Relaxed surfaces of O5Ba4CsK (P2/m)

Miller indices refer to the conventional cell with roughly a = 6.8 Å, b = 3.9 Å, c = 18.6 Å, beta = 91.1°. A slab's termination, or an adsorbate's site, needn't be the most stable one. Unless it was free, the lattice is the bulk crystal's, which may come from another functional.

A (001) slab (8 Ba, 2 Cs, 2 K and 10 O atoms), relaxed in r2SCAN+rVV10:
22
Lattice="3.9322 0 0 0 6.7867 0 0 0 32.2324" pbc="T T F"
Cs 0 2.26 8.168
K 1.966 5.655 8.566
O 1.966 1.137 9.813
O 0 4.507 9.777
Ba 0 0.009 11.368
Ba 1.966 3.386 11.358
O 1.966 5.658 12.946
O 0 2.256 12.951
Ba 1.966 1.131 14.536
Ba 0 4.524 14.528
O 0 0 16.116
O 1.966 3.393 16.116
Ba 0 2.263 17.704
Ba 1.966 5.655 17.696
O 1.966 1.129 19.286
O 0 4.531 19.282
Ba 1.966 3.401 20.875
Ba 0 6.778 20.865
O 1.966 5.65 22.419
O 0 2.28 22.456
K 1.966 1.131 23.666
Cs 0 4.526 24.064

A (001) slab (16 Ba, 4 Cs, 4 K and 20 O atoms), relaxed in r2SCAN+rVV10 with the first 24 atoms held:
44
Lattice="3.9322 0 0 0 6.7867 0 0 0 51.032" pbc="T T F"
O 0 0 16.116
O 1.966 3.393 16.116
Ba 0 2.263 17.704
Ba 1.966 5.655 17.697
O 1.966 1.127 19.287
O 0 4.532 19.281
Ba 1.966 3.399 20.874
Ba 0 6.777 20.865
O 1.966 5.645 22.42
O 0 2.283 22.452
K 1.966 1.131 23.657
Cs 0 4.525 24.042
Cs 0 1.544 26.99
K 1.966 4.938 27.375
O 1.966 0.424 28.612
O 0 3.786 28.58
Ba 1.966 2.67 30.158
Ba 0 6.079 30.167
O 1.966 4.942 31.745
O 0 1.537 31.751
Ba 1.966 0.414 33.335
Ba 0 3.806 33.328
O 1.966 2.676 34.916
O 0 6.069 34.916
Cs 0 2.26 8.168
K 1.966 5.655 8.566
O 1.966 1.137 9.813
O 0 4.507 9.777
Ba 0 0.009 11.368
Ba 1.966 3.386 11.358
O 1.966 5.658 12.946
O 0 2.256 12.951
Ba 1.966 1.131 14.536
Ba 0 4.524 14.528
Ba 0 1.545 36.504
Ba 1.966 4.938 36.496
O 1.966 0.411 38.086
O 0 3.813 38.081
Ba 1.966 2.683 39.674
Ba 0 6.06 39.664
O 1.966 4.932 41.219
O 0 1.562 41.255
K 1.966 0.414 42.466
Cs 0 3.809 42.864
